Relaxed structures: Cmcm TiSi2(021) on Pbca ZnAs(100)

4 cells of TiSi2(021) on 2 of ZnAs(100), with [100] along [010]; the film is strained by +2.4% and −1.3% in the plane and −0.4% along its normal. The learned potential PET-MAD placed the film on the substrate, for up to three pairs of terminations. DFT then relaxed up to 6 Å on each side of the interface, with the rest of the substrate held and the rest of the film rigid, and the same atoms of each slab alone.

The strained slab of Cmcm TiSi2(021) alone (64 Si and 32 Ti atoms), relaxed in r2SCAN+rVV10:
96
Lattice="7.2148 0 0 0 15.0614 0 0 0 25.6" pbc="T T F"
Si 0.994 3.217 6.99
Si 4.601 3.217 6.99
Si 2.798 10.748 6.99
Si 6.405 10.748 6.99
Si 2.797 7.373 7.283
Si 6.405 7.373 7.283
Si 0.994 14.904 7.284
Si 4.601 14.904 7.283
Ti 2.797 4.826 7.978
Ti 6.405 4.826 7.978
Ti 0.994 12.356 7.978
Ti 4.601 12.357 7.978
Ti 2.798 1.694 8.294
Ti 6.405 1.694 8.294
Ti 0.994 9.225 8.294
Ti 4.601 9.225 8.294
Si 0.994 6.64 8.759
Si 4.601 6.64 8.759
Si 2.797 14.171 8.759
Si 6.405 14.171 8.759
Si 0.994 3.489 9.281
Si 4.601 3.489 9.281
Si 2.798 11.019 9.281
Si 6.405 11.019 9.281
Si 0.994 1.248 10.056
Si 4.601 1.248 10.056
Si 2.798 8.779 10.056
Si 6.405 8.779 10.056
Si 2.797 5.796 10.44
Si 6.405 5.796 10.44
Si 0.994 13.327 10.44
Si 4.601 13.327 10.44
Ti 2.798 3.223 11.105
Ti 6.405 3.223 11.105
Ti 0.994 10.754 11.105
Ti 4.601 10.754 11.105
Ti 0.994 7.528 11.391
Ti 4.601 7.528 11.39
Ti 2.798 15.059 11.391
Ti 6.405 15.059 11.39
Si 0.994 4.983 12.002
Si 4.601 4.983 12.002
Si 2.798 12.514 12.002
Si 6.405 12.514 12.002
Si 0.994 1.9 12.392
Si 4.601 1.9 12.392
Si 2.798 9.431 12.392
Si 6.405 9.431 12.392
Si 2.798 7.208 13.217
Si 6.405 7.208 13.217
Si 0.994 14.739 13.217
Si 4.601 14.739 13.217
Si 2.797 4.144 13.589
Si 6.405 4.144 13.589
Si 0.994 11.675 13.589
Si 4.601 11.675 13.589
Ti 2.797 1.604 14.198
Ti 6.405 1.604 14.198
Ti 0.994 9.135 14.198
Ti 4.601 9.135 14.198
Ti 0.993 5.892 14.47
Ti 4.6 5.892 14.47
Ti 2.797 13.422 14.47
Ti 6.404 13.422 14.47
Si 0.996 3.354 15.133
Si 4.603 3.354 15.133
Si 2.8 10.884 15.133
Si 6.407 10.884 15.133
Si 0.992 0.346 15.539
Si 4.599 0.346 15.539
Si 2.796 7.877 15.539
Si 6.403 7.877 15.539
Si 2.797 5.637 16.314
Si 6.404 5.637 16.314
Si 0.993 13.168 16.314
Si 4.601 13.168 16.314
Si 2.798 2.494 16.758
Si 6.405 2.494 16.758
Si 0.994 10.025 16.758
Si 4.602 10.025 16.758
Ti 0.992 7.449 17.336
Ti 4.6 7.449 17.336
Ti 2.796 14.98 17.336
Ti 6.404 14.98 17.336
Ti 0.993 4.29 17.587
Ti 4.6 4.29 17.587
Ti 2.797 11.82 17.587
Ti 6.404 11.82 17.587
Si 0.994 1.762 18.238
Si 4.601 1.762 18.238
Si 2.797 9.293 18.238
Si 6.405 9.293 18.238
Si 2.796 5.864 18.622
Si 6.404 5.864 18.622
Si 0.992 13.395 18.622
Si 4.6 13.395 18.622
